Relaxed crystal structures

KZnSb (P63/mmc), relaxed in HSEsol:
{"group": "P6_3/mmc", "cell": {"a": 4.496, "c": 10.483}, "sites": [["K", "2a", 0, 0, 0], ["Zn", "2c", "1/3", "2/3", 0.25], ["Sb", "2d", "1/3", "2/3", 0.75]]}

Cs2KSb (F-43m), relaxed in HSEsol:
{"group": "F-43m", "cell": {"a": 8.805}, "sites": [["Sb", "4a", 0, 0, 0], ["Cs", "4b", 0.5, 0.5, 0.5], ["K", "4c", 0.25, 0.25, 0.25], ["Cs", "4d", 0.75, 0.75, 0.75]]}

KMgInSb2 (I-4m2), relaxed in HSEsol:
{"group": "I-4m2", "cell": {"a": 4.549, "c": 15.331}, "sites": [["K", "2a", 0, 0, 0], ["Mg", "2c", 0, 0.5, 0.25], ["In", "2d", 0, 0.5, 0.75], ["Sb", "4e", 0, 0, 0.366]]}

KNaSnSb2 (I-4m2), relaxed in HSEsol:
{"group": "I-4m2", "cell": {"a": 4.941, "c": 13.044}, "sites": [["K", "2a", 0, 0, 0], ["Na", "2c", 0, 0.5, 0.25], ["Sn", "2d", 0, 0.5, 0.75], ["Sb", "4e", 0, 0, 0.3854]]}

KCaInSb2 (I-4m2), relaxed in HSEsol:
{"group": "I-4m2", "cell": {"a": 4.79, "c": 14.857}, "sites": [["K", "2a", 0, 0, 0], ["Ca", "2c", 0, 0.5, 0.25], ["In", "2d", 0, 0.5, 0.75], ["Sb", "4e", 0, 0, 0.3721]]}

KMgTlSb2 (I-4m2), relaxed in HSEsol:
{"group": "I-4m2", "cell": {"a": 4.597, "c": 15.139}, "sites": [["K", "2a", 0, 0, 0], ["Mg", "2c", 0, 0.5, 0.25], ["Tl", "2d", 0, 0.5, 0.75], ["Sb", "4e", 0, 0, 0.3698]]}

KMgAlSb2 (I-4m2), relaxed in HSEsol:
{"group": "I-4m2", "cell": {"a": 4.418, "c": 15.25}, "sites": [["K", "2a", 0, 0, 0], ["Mg", "2c", 0, 0.5, 0.25], ["Al", "2d", 0, 0.5, 0.75], ["Sb", "4e", 0, 0, 0.3611]]}

KMgInSb2 (P3m1), relaxed in HSEsol:
{"group": "P3m1", "cell": {"a": 4.651, "c": 8.602}, "sites": [["K", "1a", 0, 0, 0], ["Sb", "1b", "1/3", "2/3", 0.2832], ["Sb", "1c", "2/3", "1/3", 0.7363], ["Mg", "1b", "1/3", "2/3", 0.6468], ["In", "1c", "2/3", "1/3", 0.4059]]}

KMgInSb2 (P2/m), relaxed in HSEsol:
{"group": "P2/m", "cell": {"a": 8.077, "b": 4.669, "c": 8.559, "beta": 90.56}, "sites": [["K", "1a", 0, 0, 0], ["K", "1e", 0.5, 0.5, 0], ["Sb", "2m", 0.3405, 0, 0.2687], ["Sb", "2n", 0.8335, 0.5, 0.2828], ["Mg", "2m", 0.3283, 0, 0.6137], ["In", "2n", 0.8298, 0.5, 0.6258]]}
